Relaxed structures: Im-3m Ta(111) on P4/mbm YB4(100)

3 cells of Ta(111) on 2 of YB4(100), with [11-2] along [001]; the film is strained by +1.6% and −0.5% in the plane and −0.4% along its normal. The learned potential PET-MAD placed the film on the substrate, for up to three pairs of terminations. DFT then relaxed up to 6 Å on each side of the interface, with the rest of the substrate held and the rest of the film rigid, and the same atoms of each slab alone.

The interface (B64Ta39Y16), relaxed in r2SCAN+rVV10:
119
Lattice="-8.0267 0 0 -4.0133 -7.0959 0 0 0 40.32" pbc="T T F"
Y -8.032 -5.762 7.411
Y -4.018 -5.762 7.411
B -10.037 -3.98 7.389
B -6.024 -3.98 7.389
B -6.022 -2.344 8.22
B -2.008 -2.344 8.22
B -6.019 -0.672 8.185
B -2.006 -0.672 8.185
B -8.845 -3.566 8.569
B -7.213 -3.567 8.568
B -4.832 -3.566 8.569
B -3.2 -3.567 8.568
B -10.037 -4.817 8.961
B -6.023 -4.817 8.961
B -10.038 -6.5 9.246
B -6.025 -6.5 9.246
B -6.022 -3.312 9.857
B -2.009 -3.312 9.857
Y -8.028 -1.358 9.868
Y -4.015 -1.358 9.868
B -10.033 -6.834 10.94
B -6.02 -6.834 10.94
Y -8.028 -4.824 10.865
Y -4.014 -4.824 10.865
B -6.02 -2.919 11.533
B -2.007 -2.919 11.533
B -6.021 -1.245 11.903
B -2.007 -1.245 11.903
B -7.216 0.001 12.164
B -4.824 0 12.165
B -3.202 0.001 12.164
B -0.81 0 12.165
B -10.033 -5.847 12.437
B -6.02 -5.847 12.437
B -10.033 -4.167 12.783
B -6.02 -4.167 12.783
B -6.02 -0.273 13.413
B -2.007 -0.273 13.413
Y -8.027 -2.255 13.458
Y -4.013 -2.255 13.458
Y -8.027 -5.803 14.419
Y -4.013 -5.803 14.419
B -10.033 -3.821 14.464
B -6.02 -3.821 14.464
B -6.02 -0.619 15.094
B -2.007 -0.619 15.094
B -6.023 -2.303 15.424
B -2.005 -2.301 15.455
B -8.841 -3.552 15.716
B -7.214 -3.559 15.699
B -4.825 -3.553 15.707
B -3.195 -3.555 15.716
B -10.03 -4.798 15.984
B -6.019 -4.798 15.977
B -10.055 -6.474 16.337
B -6.018 -6.479 16.333
B -6.028 -3.265 16.923
B -1.996 -3.282 16.979
Y -8.03 -1.302 16.99
Y -4.028 -1.296 16.98
B -10.041 -6.822 18.031
B -6.016 -6.832 18.018
Y -8.05 -4.873 18.005
Y -4.024 -4.895 17.959
B -6.077 -2.909 18.571
B -1.979 -2.957 18.69
B -6.049 -1.244 18.958
B -1.995 -1.238 19.007
B -4.808 -0.064 19.235
B -11.215 -7.058 19.329
B -4.835 -7.036 19.304
B -3.2 -0.013 19.267
B -9.952 -5.876 19.561
B -6.077 -5.818 19.577
B -6.124 -4.131 19.747
B -9.973 -4.215 19.976
Y -4.102 -2.521 20.293
Y -8.07 -2.118 20.459
B -5.925 -0.402 20.542
B -2.015 -0.19 20.551
Ta -10.923 -5.75 21.712
Ta -6.559 -4.106 22.028
Ta -2.967 -1.245 22.382
Ta -9.528 -3.782 22.716
Ta -5.736 -1.375 22.788
Ta -5.4 -6.356 22.926
Ta -4.196 -3.832 23.647
Ta -8.265 -6.17 23.738
Ta -8.252 -1.616 23.833
Ta -10.9 -6.237 24.65
Ta -6.841 -3.901 24.739
Ta -2.873 -1.489 24.892
Ta -5.5 -6.244 25.731
Ta -9.541 -3.921 25.663
Ta -5.572 -1.508 25.686
Ta -8.212 -6.235 26.628
Ta -4.194 -3.885 26.617
Ta -8.189 -1.528 26.677
Ta -10.871 -6.242 27.56
Ta -6.858 -3.877 27.56
Ta -2.844 -1.512 27.56
Ta -5.523 -6.242 28.513
Ta -9.536 -3.877 28.513
Ta -5.523 -1.512 28.513
Ta -8.2 -6.243 29.467
Ta -4.186 -3.878 29.467
Ta -8.2 -1.512 29.467
Ta -10.879 -6.242 30.363
Ta -6.865 -3.877 30.363
Ta -2.852 -1.511 30.363
Ta -5.527 -6.245 31.474
Ta -9.54 -3.88 31.474
Ta -5.527 -1.515 31.474
Ta -8.209 -6.249 32.209
Ta -4.196 -3.883 32.209
Ta -8.209 -1.518 32.209
Ta -10.893 -6.244 32.947
Ta -6.879 -3.879 32.947
Ta -2.866 -1.514 32.947

The strained slab of Im-3m Ta(111) alone (Ta39), relaxed in r2SCAN+rVV10:
39
Lattice="-8.0267 0 0 -4.0133 -7.0959 0 0 0 24" pbc="T T F"
Ta -10.923 -6.252 6.665
Ta -6.911 -3.888 6.665
Ta -2.898 -1.52 6.665
Ta -5.578 -6.268 7.376
Ta -9.592 -3.902 7.376
Ta -5.579 -1.538 7.376
Ta -8.249 -6.284 8.136
Ta -4.236 -3.919 8.137
Ta -8.249 -1.554 8.137
Ta -10.941 -6.27 9.233
Ta -6.927 -3.905 9.233
Ta -2.914 -1.54 9.233
Ta -5.598 -6.267 10.141
Ta -9.611 -3.902 10.141
Ta -5.598 -1.537 10.141
Ta -8.281 -6.263 11.051
Ta -4.268 -3.897 11.051
Ta -8.281 -1.532 11.051
Ta -10.961 -6.262 11.996
Ta -6.948 -3.896 11.996
Ta -2.935 -1.531 11.996
Ta -5.614 -6.262 12.949
Ta -9.627 -3.896 12.949
Ta -5.614 -1.531 12.949
Ta -8.29 -6.262 13.903
Ta -4.277 -3.897 13.903
Ta -8.29 -1.532 13.903
Ta -10.969 -6.261 14.8
Ta -6.956 -3.896 14.8
Ta -2.943 -1.531 14.8
Ta -5.618 -6.265 15.91
Ta -9.631 -3.9 15.91
Ta -5.618 -1.534 15.91
Ta -8.3 -6.268 16.645
Ta -4.286 -3.903 16.645
Ta -8.3 -1.538 16.645
Ta -10.983 -6.264 17.383
Ta -6.97 -3.898 17.383
Ta -2.957 -1.533 17.383
